Relaxed crystal structures

Y2SnI2 (R-3m), relaxed in r2SCAN+rVV10:
{"group": "R-3m", "cell": {"a": 4.363, "c": 31.852}, "sites": [["Y", "6c", 0, 0, 0.3863], ["Sn", "3a", 0, 0, 0], ["I", "6c", 0, 0, 0.2199]]}

In2SnBr6 (P-1), relaxed in r2SCAN+rVV10:
{"group": "P-1", "cell": {"a": 8.901, "b": 6.741, "c": 6.337, "alpha": 92.26, "beta": 61.16, "gamma": 78.92}, "sites": [["Sn", "1e", 0.5, 0.5, 0], ["In", "2i", 0.1524, 0.9959, 0.0137], ["Br", "2i", 0.1854, 0.3671, 0.0536], ["Br", "2i", 0.2174, 0.8556, 0.348], ["Br", "2i", 0.4574, 0.7775, 0.6671]]}

PbSnO2 (Pmmn), relaxed in r2SCAN+rVV10:
{"group": "Pmmn", "origin": 2, "cell": {"a": 3.742, "b": 6.191, "c": 7.183}, "sites": [["Pb", "2a", 0.25, 0.25, 0.1148], ["Sn", "2a", 0.25, 0.25, 0.6346], ["O", "4e", 0.25, 0.0219, 0.8279]]}
